Relaxed surfaces of GeCsHf2Te2 (P63/mmc)

Miller indices refer to the conventional cell with roughly a = 4.1 Å, c = 24.0 Å. A slab's termination, or an adsorbate's site, needn't be the most stable one. Unless it was free, the lattice is the bulk crystal's, which may come from another functional.

A (0001) slab (4 Cs, 4 Ge, 8 Hf and 8 Te atoms), relaxed in r2SCAN+rVV10:
24
Lattice="4.016 0 0 0 6.9559 0 0 0 40.5903" pbc="T T F"
Cs 0 6.927 8.41
Te 0 2.372 11.018
Te 2.008 5.756 11.069
Hf 2.008 1.177 12.797
Hf 0 4.626 12.85
Ge 0 0.011 14.227
Ge 2.008 3.473 14.251
Hf 0 2.316 15.65
Hf 2.008 5.805 15.643
Te 2.008 1.156 17.435
Te 0 4.64 17.429
Cs 2.008 3.476 20.29
Cs 0 6.954 20.301
Te 2.008 1.162 23.162
Te 0 4.634 23.155
Hf 0 2.327 24.947
Hf 2.008 5.794 24.941
Ge 0 6.951 26.339
Ge 2.008 3.489 26.364
Hf 2.008 1.148 27.74
Hf 0 4.655 27.794
Te 0 2.278 29.521
Te 2.008 5.85 29.572
Cs 2.008 3.449 32.181

A (10-12) slab (8 Cs, 8 Ge, 16 Hf and 16 Te atoms), relaxed in r2SCAN+rVV10 with the first 30 atoms held:
48
Lattice="4.016 0 0 0 25.1897 0 0 0 32.6276" pbc="T T F"
Te 0 19.561 12.647
Hf 0 11.703 12.802
Cs 0 3.896 12.971
Cs 2.008 16.491 12.971
Hf 2.008 8.685 13.141
Te 2.008 0.826 13.295
Hf 0 23.978 13.916
Te 2.008 13.101 14.409
Ge 0 9.714 14.642
Ge 2.008 22.309 14.642
Te 2.008 6.326 14.875
Hf 0 20.639 15.369
Te 2.008 18.601 15.99
Hf 2.008 10.743 16.144
Cs 2.008 2.936 16.314
Cs 0 15.531 16.314
Hf 0 7.724 16.483
Te 0 25.056 16.638
Hf 2.008 23.017 17.259
Te 0 12.141 17.752
Ge 2.008 8.753 17.985
Ge 0 21.348 17.985
Te 0 5.366 18.218
Hf 2.008 19.679 18.712
Te 0 17.641 19.332
Hf 0 9.782 19.487
Cs 0 1.976 19.657
Cs 2.008 14.57 19.657
Hf 2.008 6.764 19.826
Te 2.008 24.095 19.981
Te 2.008 8.858 8.096
Cs 2.008 5.092 8.871
Te 0 1.583 9.698
Hf 0 9.522 9.995
Hf 2.008 24.96 10.773
Ge 0 23.191 11.198
Ge 2.008 10.839 11.274
Te 0 7.194 11.504
Hf 2.008 21.643 12.189
Hf 0 22.014 20.439
Te 2.008 11.273 21.124
Ge 0 7.628 21.354
Ge 2.008 20.466 21.43
Hf 0 18.697 21.855
Hf 2.008 8.945 22.633
Te 2.008 16.884 22.929
Cs 0 13.375 23.757
Te 0 9.609 24.532

A (21-32) slab (16 Cs, 16 Ge, 32 Hf and 32 Te atoms), relaxed in r2SCAN+rVV10 with the first 40 atoms held:
96
Lattice="10.6253 0 0 -3.0358 24.3526 0 0 0 27.9595" pbc="T T F"
Te 7.59 14.829 11.928
Ge -0.759 11.609 12.019
Ge 3.036 23.785 12.019
Te 1.518 8.389 12.111
Hf 5.313 22.342 12.304
Te 7.59 20.518 12.546
Hf 1.518 12.957 12.607
Cs 6.072 5.45 12.673
Hf 3.795 10.119 12.739
Cs -0.759 17.626 12.673
Te 8.348 2.558 12.8
Hf 0 0.733 13.042
Te 3.795 14.687 13.235
Ge 6.072 11.467 13.326
Ge -0.759 23.643 13.326
Te 8.348 8.247 13.417
Hf 1.518 22.2 13.61
Hf 8.348 12.815 13.914
Te 3.795 20.376 13.853
Cs 2.277 5.308 13.98
Hf 0 9.977 14.046
Cs 6.072 17.484 13.98
Te 4.554 2.416 14.106
Hf 6.831 0.591 14.349
Te 0 14.545 14.542
Ge 2.277 11.325 14.633
Ge 6.072 23.501 14.633
Te 4.554 8.105 14.724
Hf -2.277 22.058 14.917
Hf 4.554 12.673 15.22
Te 0 20.234 15.16
Cs 9.107 5.166 15.287
Cs 2.277 17.342 15.287
Te 0.759 2.274 15.413
Hf 6.831 9.835 15.353
Hf 3.036 0.449 15.656
Te 6.831 14.403 15.849
Ge 9.107 11.183 15.94
Ge 2.277 23.359 15.94
Te 0.759 7.963 16.031
Cs 6.843 22.833 7.241
Te 2.383 9.586 7.835
Cs 7.156 5.792 7.921
Te 9.257 2.419 8.379
Cs 2.72 6.074 9.182
Te 9.242 8.866 9.27
Hf 4.548 10.569 9.302
Ge -0.114 23.98 9.307
Ge 6.767 12.002 9.353
Te 4.352 21.206 9.435
Hf 0.77 1.1 9.676
Te 5.441 2.782 9.94
Hf 1.992 22.532 10.047
Hf 0.861 10.307 10.243
Te 0.641 14.786 10.242
Hf 8.971 13.206 10.267
Cs 3.26 17.669 10.411
Hf 7.653 1.108 10.585
Ge 6.768 23.798 10.721
Te 5.368 8.372 10.757
Ge 3.001 11.909 10.756
Cs 9.716 5.597 10.997
Hf -1.519 22.522 11.204
Te 0.632 20.513 11.257
Hf 7.608 10.222 11.373
Hf 5.354 13.022 11.474
Te 1.611 2.875 11.562
Hf 3.807 0.9 11.709
Hf 4.542 21.892 16.25
Te 6.738 19.916 16.398
Hf 2.994 9.77 16.485
Hf 0.74 12.569 16.587
Te 7.716 2.278 16.703
Hf 9.867 0.27 16.755
Cs -1.367 17.194 16.963
Ge 5.347 10.883 17.203
Te 2.98 14.42 17.203
Ge -1.455 23.346 17.238
Hf 0.695 21.684 17.375
Cs 5.088 5.123 17.549
Te 7.707 8.006 17.718
Hf -0.623 9.585 17.693
Hf 7.487 12.485 17.717
Hf 6.357 0.259 17.912
Te 2.908 20.009 18.019
Hf 7.578 21.691 18.283
Te 3.996 1.586 18.525
Ge 1.581 10.79 18.606
Hf 3.8 12.223 18.657
Te -0.894 13.925 18.69
Ge 5.426 23.164 18.653
Cs 5.629 16.717 18.778
Te -0.909 20.372 19.581
Cs 1.193 17 20.039
Te 5.965 13.205 20.124
Cs -1.531 24.311 20.718

A (10-11) slab (6 Cs, 6 Ge, 12 Hf and 12 Te atoms), relaxed in r2SCAN+rVV10 with the first 19 atoms held:
36
Lattice="4.016 0 0 2.008 24.4588 0 0 0 30.3173" pbc="T T F"
Ge 2.008 11.488 12.493
Te 4.016 20.476 12.613
Te 4.016 8.164 13.187
Hf 2.008 0.565 13.267
Cs 2.008 17.479 13.354
Hf 4.016 12.712 13.84
Ge 2.008 23.47 14.215
Hf 2.008 9.768 14.589
Cs 4.016 5.002 15.075
Te 2.008 14.317 15.242
Hf 4.016 21.915 15.162
Te 2.008 2.005 15.816
Ge 4.016 10.993 15.936
Te 2.008 19.981 16.056
Te 2.008 7.669 16.63
Hf 4.016 0.071 16.709
Cs 4.016 16.984 16.797
Hf 2.008 12.218 17.283
Ge 4.016 22.975 17.657
Cs 4.016 6.014 7.817
Te 2.008 2.797 8.742
Te 2.008 8.965 9.535
Hf 4.016 1.168 10.135
Ge 4.016 23.898 10.68
Hf 4.016 10.131 11.316
Cs 2.008 5.566 11.405
Hf 2.008 22.5 11.875
Te 4.016 2.592 12.478
Hf 4.016 9.369 17.875
Hf 2.008 21.326 18.418
Te 4.016 13.946 18.671
Ge 2.008 10.375 19.363
Te 4.016 19.699 19.741
Hf 4.016 11.833 20.469
Cs 2.008 16.324 21.043
Te 2.008 12.737 22.272

A (20-23) slab (14 Cs, 14 Ge, 28 Hf and 28 Te atoms), relaxed in r2SCAN+rVV10 with the first 54 atoms held:
84
Lattice="4.016 0 0 2.008 49.532 0 0 0 32.4935" pbc="T T F"
Cs 2.008 42.15 12.44
Hf 4.016 37.361 12.594
Hf 2.008 0.151 12.877
Ge 2.008 11.101 12.865
Hf 2.008 22.051 12.853
Hf 2.008 34.373 13.136
Te 4.016 7.737 13.326
Cs 4.016 29.584 13.29
Te 4.016 20.059 13.609
Ge 2.008 48.067 13.715
Te 2.008 26.543 13.82
Cs 2.008 17.018 14.14
Te 2.008 38.864 14.104
Hf 4.016 12.229 14.294
Hf 4.016 24.551 14.577
Ge 4.016 35.501 14.565
Hf 4.016 46.45 14.552
Hf 2.008 9.24 14.836
Cs 4.016 4.452 14.99
Te 2.008 32.137 15.026
Te 2.008 44.459 15.309
Ge 2.008 22.934 15.415
Te 2.008 1.41 15.52
Te 2.008 13.732 15.804
Cs 4.016 41.417 15.84
Hf 2.008 36.629 15.994
Ge 4.016 10.368 16.265
Hf 4.016 21.318 16.252
Hf 2.008 48.951 16.277
Hf 4.016 33.64 16.536
Te 2.008 7.004 16.726
Cs 2.008 28.851 16.69
Te 2.008 19.326 17.009
Ge 4.016 47.334 17.115
Te 4.016 25.81 17.22
Cs 4.016 16.285 17.54
Te 4.016 38.132 17.504
Hf 2.008 11.496 17.694
Hf 2.008 23.818 17.977
Ge 2.008 34.768 17.965
Hf 2.008 45.718 17.952
Hf 4.016 8.508 18.236
Cs 2.008 3.719 18.39
Te 4.016 31.404 18.426
Te 4.016 43.726 18.709
Ge 4.016 22.202 18.815
Te 4.016 0.678 18.92
Te 4.016 13 19.204
Cs 2.008 40.685 19.24
Hf 4.016 35.896 19.394
Ge 2.008 9.636 19.665
Hf 2.008 20.585 19.652
Hf 4.016 48.218 19.677
Hf 2.008 32.907 19.936
Cs 4.016 6.013 7.77
Te 2.008 34.191 8.09
Te 2.008 2.732 8.498
Cs 2.008 30.483 9.137
Te 2.008 8.805 9.734
Hf 4.016 1.015 9.772
Hf 4.016 34.991 9.935
Te 4.016 27.062 10.174
Ge 4.016 48.798 10.212
Ge 2.008 36.397 11.124
Cs 2.008 5.288 11.331
Hf 2.008 47.296 11.28
Hf 2.008 25.323 11.372
Hf 4.016 9.833 11.599
Te 4.016 32.779 11.605
Te 4.016 45.217 11.732
Ge 4.016 23.564 11.856
Te 4.016 2.242 12.228
Ge 2.008 46.692 20.657
Te 4.016 18.853 20.814
Te 2.008 37.501 20.921
Hf 4.016 10.882 20.953
Hf 4.016 44.94 21.167
Ge 4.016 33.904 21.398
Cs 2.008 15.325 21.707
Te 2.008 43.203 22.353
Hf 2.008 35.295 22.6
Te 2.008 11.691 22.799
Cs 4.016 39.767 23.415
Te 4.016 36.089 24.444

A (10-13) slab (8 Cs, 8 Ge, 16 Hf and 16 Te atoms), relaxed in r2SCAN+rVV10 with the first 29 atoms held:
48
Lattice="4.016 0 0 2.008 26.3629 0 0 0 32.7466" pbc="T T F"
Hf 2.008 23.981 12.67
Hf 2.008 7.533 13.156
Hf 4.016 10.57 13.203
Ge 4.016 22.233 13.179
Hf 2.008 20.486 13.688
Cs 2.008 15.299 13.978
Te 4.016 18.385 14.046
Te 2.008 4.974 14.578
Ge 4.016 8.364 14.776
Te 2.008 11.753 14.975
Te 2.008 24.705 15.507
Cs 2.008 1.429 15.575
Hf 4.016 22.605 15.864
Hf 4.016 6.157 16.35
Hf 2.008 9.194 16.397
Ge 2.008 20.857 16.373
Hf 4.016 19.109 16.882
Cs 4.016 13.922 17.172
Te 2.008 17.009 17.24
Te 4.016 3.598 17.772
Ge 2.008 6.987 17.97
Te 4.016 10.377 18.169
Te 4.016 23.329 18.701
Cs 4.016 0.052 18.769
Hf 2.008 21.228 19.058
Hf 2.008 4.781 19.544
Hf 4.016 7.817 19.59
Ge 4.016 19.48 19.567
Hf 2.008 17.733 20.076
Te 2.008 8.408 8.157
Cs 2.008 4.619 8.391
Te 4.016 0.925 8.818
Hf 4.016 25.392 9.753
Ge 2.008 23.584 9.911
Hf 4.016 8.804 10.13
Hf 4.016 21.853 10.659
Te 2.008 19.777 10.772
Te 4.016 6.301 11.32
Ge 2.008 9.917 11.582
Cs 4.016 2.81 12.094
Te 4.016 26.122 12.415
Cs 2.008 12.607 20.618
Te 4.016 15.854 20.966
Ge 4.016 5.397 21.138
Te 2.008 9.005 21.485
Hf 2.008 6.407 22.582
Cs 4.016 9.915 24.474
Te 4.016 6.444 24.636

A (10-13) slab (12 Cs, 12 Ge, 24 Hf and 24 Te atoms), relaxed in r2SCAN+rVV10 with the first 29 atoms held:
72
Lattice="4.016 0 0 2.008 26.3629 0 0 0 39.1345" pbc="T T F"
Hf 4.016 22.605 15.864
Hf 4.016 6.157 16.35
Hf 2.008 9.194 16.397
Ge 2.008 20.857 16.373
Hf 4.016 19.109 16.882
Cs 4.016 13.922 17.172
Te 2.008 17.009 17.24
Te 4.016 3.598 17.772
Ge 2.008 6.987 17.97
Te 4.016 10.377 18.169
Te 4.016 23.329 18.701
Cs 4.016 0.052 18.769
Hf 2.008 21.228 19.058
Hf 2.008 4.781 19.544
Hf 4.016 7.817 19.59
Ge 4.016 19.48 19.567
Hf 2.008 17.733 20.076
Cs 2.008 12.546 20.366
Te 4.016 15.632 20.434
Te 2.008 2.221 20.966
Ge 4.016 5.611 21.164
Te 2.008 9 21.363
Te 2.008 21.952 21.895
Cs 4.016 25.039 21.963
Hf 4.016 19.852 22.252
Hf 4.016 3.404 22.738
Hf 2.008 6.441 22.784
Ge 2.008 18.104 22.761
Hf 4.016 16.356 23.27
Te 2.008 8.347 8.204
Cs 2.008 4.568 8.45
Te 4.016 0.861 8.879
Hf 4.016 25.343 9.844
Ge 2.008 23.542 10
Hf 4.016 8.722 10.193
Hf 4.016 21.853 10.734
Te 2.008 19.741 10.755
Te 4.016 6.219 11.369
Ge 2.008 9.796 11.66
Cs 2.008 16.169 11.988
Cs 4.016 2.732 12.129
Te 4.016 26.066 12.502
Hf 2.008 23.924 12.791
Hf 2.008 7.46 13.208
Hf 4.016 10.382 13.35
Ge 4.016 22.19 13.277
Hf 2.008 20.431 13.675
Te 4.016 18.33 14.069
Te 2.008 4.924 14.563
Ge 4.016 8.289 14.827
Te 2.008 11.871 14.831
Cs 2.008 1.476 15.615
Te 2.008 24.713 15.561
Te 2.008 14.2 23.503
Cs 4.016 11.115 23.728
Te 4.016 0.662 24.192
Ge 2.008 4.3 24.293
Te 4.016 7.608 24.657
Hf 2.008 18.372 25.307
Te 4.016 20.476 25.278
Cs 2.008 23.441 25.59
Hf 2.008 2.138 25.666
Hf 4.016 5.008 25.966
Ge 4.016 16.719 26.06
Hf 2.008 14.934 26.151
Cs 2.008 9.82 27.124
Te 4.016 13.048 27.114
Ge 4.016 2.582 27.361
Te 2.008 6.166 27.886
Hf 2.008 3.513 28.844
Te 4.016 3.434 30.908
Cs 4.016 6.899 30.895

A (21-34) slab (16 Cs, 16 Ge, 32 Hf and 32 Te atoms), relaxed in r2SCAN+rVV10 with the first 46 atoms held:
96
Lattice="10.6253 0 0 4.5537 24.7747 0 0 0 28.4396" pbc="T T F"
Te 1.518 7.781 12.044
Te 8.348 1.91 12.114
Hf 10.625 0.07 12.163
Cs 6.072 4.799 12.293
Ge 9.866 10.992 12.293
Cs 13.661 17.186 12.293
Ge 6.831 23.38 12.293
Hf 9.107 21.915 12.423
Te 7.59 14.204 12.542
Te 11.384 20.075 12.472
Hf 3.795 9.435 12.851
Hf 12.143 12.271 13.019
Te 8.348 7.502 13.328
Te 4.554 1.631 13.398
Hf 11.384 24.565 13.447
Cs 2.277 4.52 13.577
Ge 6.072 10.713 13.577
Cs 9.866 16.907 13.577
Ge 13.661 23.101 13.577
Hf 5.313 21.636 13.708
Te 3.795 13.925 13.827
Te 7.59 19.796 13.757
Hf 10.625 9.156 14.136
Hf 8.348 11.992 14.304
Te 4.554 7.223 14.613
Te 0.759 1.352 14.683
Hf 7.59 24.286 14.732
Cs 9.107 4.241 14.862
Ge 2.277 10.434 14.862
Cs 6.072 16.628 14.862
Ge 9.866 22.822 14.862
Te 3.795 19.517 15.041
Hf 12.143 21.357 14.992
Te 10.625 13.646 15.111
Hf 6.831 8.877 15.421
Hf 4.554 11.713 15.588
Te 11.384 6.944 15.898
Te 7.59 1.073 15.968
Hf 14.42 24.007 16.016
Cs 5.313 3.962 16.147
Ge 9.107 10.155 16.147
Cs 12.902 16.349 16.147
Ge 6.072 22.543 16.147
Te 10.625 19.238 16.326
Hf 8.348 21.078 16.277
Te 6.831 13.367 16.396
Te 2.337 9.823 7.87
Cs 2.63 6.312 8.572
Cs 6.713 22.539 8.684
Te 9.275 8.621 9.286
Hf 4.573 10.307 9.479
Ge 6.789 11.693 9.691
Te 1.578 1.669 10.15
Cs 9.714 5.096 10.445
Hf 11.484 9.935 10.403
Te 5.35 7.941 10.688
Hf 8.997 12.779 10.724
Te 4.403 20.689 10.847
Ge 10.541 23.593 10.783
Te 11.286 14.35 10.9
Ge 3.029 11.435 11.104
Hf 3.813 0.234 11.209
Hf 12.737 22.169 11.396
Hf 7.61 9.692 11.5
Hf 5.368 12.468 11.91
Hf 3.008 8.7 16.55
Hf 11.381 11.462 16.927
Hf 10.583 23.762 17.094
Te 3.815 0.882 17.31
Ge 5.366 9.707 17.382
Ge 12.885 22.252 17.394
Te 6.747 18.752 17.455
Hf 4.552 20.72 17.581
Te 7.785 6.728 17.689
Hf 10.02 8.413 17.728
Te 2.984 13.241 17.742
Cs 9.284 16.028 17.81
Hf 7.492 11.264 18.051
Hf 6.897 23.437 18.37
Te 10.719 0.619 18.639
Ge 9.257 22.201 18.721
Ge 12.219 9.46 18.78
Cs 10.696 4.407 18.88
Hf 11.443 20.552 18.898
Hf 3.813 10.905 18.953
Te 13.586 18.626 19.062
Te 9.746 12.57 19.17
Hf 7.728 20.301 19.45
Cs 5.639 15.421 19.552
Hf 14.105 23.044 19.561
Ge 5.594 21.654 20.039
Te 5.967 11.746 20.516
Te 9.705 18.773 20.694
Cs 11.857 15.556 20.842
Te 12.182 22.18 21.297
Cs 8.734 22.327 22.432

A (10-10) slab (6 Cs, 6 Ge, 12 Hf and 12 Te atoms), relaxed in r2SCAN+rVV10 with the first 20 atoms held:
36
Lattice="4.016 0 0 0 24.2103 0 0 0 30.2918" pbc="T T F"
Te 0 3.191 12.827
Te 0 8.914 12.827
Hf 0 13.509 12.827
Hf 0 22.807 12.827
Hf 2.008 1.404 13.987
Hf 2.008 10.701 13.987
Te 2.008 15.296 13.987
Te 2.008 21.019 13.987
Ge 0 0 15.146
Cs 0 6.053 15.146
Ge 0 12.105 15.146
Cs 0 18.158 15.146
Te 2.008 3.191 16.305
Te 2.008 8.914 16.305
Hf 2.008 13.509 16.305
Hf 2.008 22.807 16.305
Hf 0 1.404 17.465
Hf 0 10.701 17.465
Te 0 15.296 17.465
Te 0 21.019 17.465
Cs 0 6.053 7.78
Te 2.008 2.929 9.125
Te 2.008 9.176 9.125
Hf 0 1.48 10.698
Hf 0 10.625 10.698
Cs 2.008 6.053 11.433
Ge 2.008 12.234 11.529
Ge 2.008 24.082 11.529
Ge 2.008 0.128 18.762
Ge 2.008 11.977 18.762
Cs 2.008 18.158 18.859
Hf 0 13.585 19.594
Hf 0 22.731 19.594
Te 2.008 15.034 21.166
Te 2.008 21.281 21.166
Cs 0 18.158 22.512

A (21-31) slab (16 Cs, 16 Ge, 32 Hf and 32 Te atoms), relaxed in r2SCAN+rVV10 with the first 40 atoms held:
96
Lattice="10.6253 0 0 3.7948 24.2459 0 0 0 28.2571" pbc="T T F"
Te 1.518 8.663 12.128
Hf 3.795 1.14 12.158
Cs 9.866 17.917 12.191
Hf 12.143 13.251 12.377
Ge 9.866 23.961 12.52
Hf 3.795 10.424 12.662
Cs 6.072 5.759 12.848
Te 3.795 15.013 12.911
Hf 12.143 22.535 12.881
Te 8.348 2.878 13.13
Ge 6.072 11.802 13.176
Te 3.795 20.727 13.222
Te 8.348 8.592 13.44
Hf 10.625 1.069 13.471
Cs 6.072 17.846 13.504
Hf 8.348 13.18 13.69
Ge 6.072 23.89 13.832
Hf 10.625 10.353 13.975
Cs 2.277 5.687 14.16
Te 10.625 14.941 14.224
Hf 8.348 22.464 14.194
Te 4.554 2.806 14.443
Ge 2.277 11.731 14.489
Te 10.625 20.655 14.534
Hf 6.831 0.998 14.783
Te 4.554 8.521 14.753
Cs 12.902 17.775 14.817
Hf 4.554 13.109 15.002
Ge 12.902 23.818 15.145
Hf 6.831 10.282 15.287
Cs 9.107 5.616 15.473
Te 6.831 14.87 15.537
Hf 4.554 22.393 15.506
Te 0.759 2.735 15.755
Ge 9.107 11.66 15.801
Te 6.831 20.584 15.847
Hf 3.036 0.926 16.096
Te 11.384 8.449 16.066
Cs 9.107 17.703 16.129
Hf 11.384 13.038 16.315
Te 2.402 9.592 7.811
Cs 7.164 5.758 8.021
Te 9.273 2.644 8.841
Hf 4.557 10.689 9.216
Ge 6.775 12.142 9.213
Cs 2.733 6.124 9.315
Te 9.23 8.988 9.27
Cs 2.954 18.034 9.923
Ge 6.768 24 9.851
Hf 0.765 1.209 10.028
Te 11.222 14.958 9.964
Hf 11.493 10.453 10.144
Hf 8.897 13.441 10.178
Te 5.425 2.949 10.289
Te 11.212 21.083 10.285
Ge 2.985 12.103 10.575
Hf 8.871 22.559 10.629
Te 5.365 8.574 10.788
Hf 7.665 1.339 10.979
Cs 9.724 5.813 11.167
Ge 13.584 23.893 11.186
Hf 7.602 10.461 11.294
Hf 5.323 13.257 11.253
Te 7.432 15.213 11.637
Hf 5.302 22.665 11.758
Te 1.598 3.084 11.853
Ge 9.893 11.807 11.891
Te 7.409 20.665 11.921
Hf 2.987 10.283 16.43
Ge 9.089 23.687 16.408
Hf 11.384 22.279 16.848
Te 3.01 14.943 16.901
Te 7.692 2.815 17.043
Ge 5.339 11.412 17.082
Te 13.63 20.31 17.131
Hf 9.837 0.825 17.202
Hf 7.461 13.031 17.461
Hf 10.009 10.145 17.617
Cs 5.087 5.667 17.665
Ge 5.341 23.83 17.729
Te 7.711 8.63 17.891
Hf 7.491 22.181 17.983
Hf 6.324 0.826 18.31
Te 9.7 14.639 18.313
Ge 12.179 11.4 18.539
Hf 3.793 12.822 18.47
Cs 6.049 17.572 18.688
Te 9.7 20.564 18.681
Te 3.985 2.216 18.865
Hf 3.781 22.236 18.899
Ge 12.242 23.712 19.166
Cs 11.892 17.599 19.415
Te 6.012 13.787 19.936
Te 5.948 21.194 20.351
Cs 9.462 12.245 21.084
Cs 1.467 0.782 21.15

A (20-21) slab (12 Cs, 12 Ge, 24 Hf and 24 Te atoms), relaxed in r2SCAN+rVV10 with the first 44 atoms held:
72
Lattice="4.016 0 0 2.008 48.5453 0 0 0 31.4965" pbc="T T F"
Ge 2.008 35.973 12.466
Hf 4.016 22.416 12.654
Hf 2.008 10.259 12.943
Te 4.016 26.999 12.984
Te 2.008 14.842 13.273
Ge 2.008 48.047 13.333
Te 4.016 32.707 13.394
Te 2.008 20.55 13.683
Hf 4.016 37.29 13.723
Cs 4.016 5.539 13.767
Hf 2.008 25.133 14.012
Ge 4.016 11.576 14.2
Hf 4.016 46.564 14.389
Cs 4.016 17.613 14.634
Te 2.008 2.602 14.718
Hf 2.008 34.407 14.678
Te 2.008 38.99 15.007
Te 2.008 8.31 15.128
Ge 4.016 23.65 15.068
Te 2.008 44.698 15.417
Hf 2.008 12.893 15.457
Cs 4.016 29.687 15.501
Hf 4.016 0.736 15.746
Ge 4.016 35.724 15.935
Hf 2.008 22.167 16.123
Hf 4.016 10.009 16.412
Cs 4.016 41.761 16.368
Te 2.008 26.75 16.453
Te 4.016 14.593 16.742
Ge 4.016 47.798 16.802
Te 2.008 32.458 16.863
Cs 2.008 5.29 17.236
Te 4.016 20.301 17.152
Hf 2.008 37.041 17.192
Hf 4.016 24.884 17.481
Ge 2.008 11.327 17.669
Hf 2.008 46.315 17.858
Cs 2.008 17.364 18.103
Hf 4.016 34.158 18.147
Te 4.016 2.353 18.187
Ge 2.008 23.401 18.537
Te 4.016 38.741 18.476
Hf 4.016 12.644 18.926
Te 4.016 44.449 18.886
Te 2.008 9.384 8.008
Cs 4.016 30.178 8.145
Te 2.008 27.005 9.275
Cs 2.008 5.898 9.5
Hf 4.016 10.413 9.743
Te 2.008 33.224 9.706
Ge 2.008 11.95 10.737
Hf 4.016 25.444 10.736
Te 4.016 2.62 11.02
Ge 2.008 23.779 11.448
Hf 4.016 34.531 11.385
Te 4.016 8.435 11.685
Cs 2.008 29.952 11.794
Hf 4.016 13.055 12.149
Hf 2.008 1.092 12.46
Hf 2.008 0.403 19.062
Hf 4.016 21.82 19.393
Ge 2.008 35.336 19.537
Cs 2.008 41.499 20.07
Ge 2.008 47.663 20.37
Te 2.008 13.996 20.535
Hf 4.016 36.883 20.48
Te 2.008 20.259 20.839
Hf 4.016 46.017 21.117
Cs 4.016 17.101 21.878
Te 2.008 38.223 22.148
Te 2.008 44.46 22.589
Cs 4.016 41.254 23.69

A (21-30) slab (16 Cs, 16 Ge, 32 Hf and 32 Te atoms), relaxed in r2SCAN+rVV10 with the first 40 atoms held:
96
Lattice="10.6253 0 0 0 24.2103 0 0 0 28.2109" pbc="T T F"
Ge 9.866 0 12.134
Cs 9.866 6.053 12.134
Ge 9.866 12.105 12.134
Cs 9.866 18.158 12.134
Te 1.518 3.191 12.572
Te 1.518 8.914 12.572
Hf 1.518 13.509 12.572
Hf 1.518 22.807 12.572
Hf 3.795 1.404 13.01
Hf 3.795 10.701 13.01
Te 3.795 15.296 13.01
Te 3.795 21.019 13.01
Ge 6.072 0 13.448
Cs 6.072 6.053 13.448
Ge 6.072 12.105 13.448
Cs 6.072 18.158 13.448
Te 8.348 3.191 13.886
Te 8.348 8.914 13.886
Hf 8.348 13.509 13.886
Hf 8.348 22.807 13.886
Hf 0 1.404 14.325
Hf 0 10.701 14.325
Te 0 15.296 14.325
Te 0 21.019 14.325
Ge 2.277 0 14.763
Cs 2.277 6.053 14.763
Ge 2.277 12.105 14.763
Cs 2.277 18.158 14.763
Te 4.554 3.191 15.201
Te 4.554 8.914 15.201
Hf 4.554 13.509 15.201
Hf 4.554 22.807 15.201
Hf 6.831 1.404 15.639
Hf 6.831 10.701 15.639
Te 6.831 15.296 15.639
Te 6.831 21.019 15.639
Ge 9.107 0 16.077
Cs 9.107 6.053 16.077
Ge 9.107 12.105 16.077
Cs 9.107 18.158 16.077
Cs 0.357 6.053 7.381
Te 2.434 2.762 8.306
Te 2.434 9.343 8.306
Cs 6.817 6.053 8.876
Ge 6.762 12.197 9.459
Ge 6.762 24.118 9.459
Hf 4.547 1.368 9.565
Hf 4.547 10.737 9.565
Te 9.239 3.138 9.719
Te 9.239 8.967 9.719
Cs 2.971 18.158 9.916
Te 0.579 15.098 10.054
Te 0.579 21.217 10.054
Hf 8.864 13.6 10.321
Hf 8.864 22.715 10.321
Cs 2.875 6.053 10.373
Hf 0.846 1.533 10.509
Hf 0.846 10.572 10.509
Ge 2.954 12.245 10.798
Ge 2.954 24.07 10.798
Te 5.373 3.343 11.292
Te 5.373 8.762 11.292
Hf 5.297 13.431 11.44
Hf 5.297 22.885 11.44
Hf 7.605 1.435 11.649
Hf 7.605 10.67 11.649
Te 7.405 15.422 11.715
Te 7.405 20.894 11.715
Te 0.944 3.317 16.496
Te 0.944 8.789 16.496
Hf 0.744 13.54 16.562
Hf 0.744 22.775 16.562
Hf 3.051 1.325 16.771
Hf 3.051 10.78 16.771
Te 2.975 15.448 16.919
Te 2.975 20.867 16.919
Ge 5.395 0.14 17.412
Ge 5.395 11.965 17.412
Hf 7.503 13.638 17.702
Hf 7.503 22.677 17.702
Cs 5.473 18.158 17.838
Hf 10.109 1.495 17.89
Hf 10.109 10.61 17.89
Te 7.77 2.993 18.157
Te 7.77 9.112 18.157
Cs 5.378 6.053 18.295
Te 9.735 15.243 18.491
Te 9.735 21.072 18.491
Hf 3.801 13.473 18.646
Hf 3.801 22.842 18.646
Ge 1.587 0.092 18.752
Ge 1.587 12.013 18.752
Cs 1.531 18.158 19.334
Te 5.914 14.867 19.905
Te 5.914 21.448 19.905
Cs 7.991 18.158 20.83
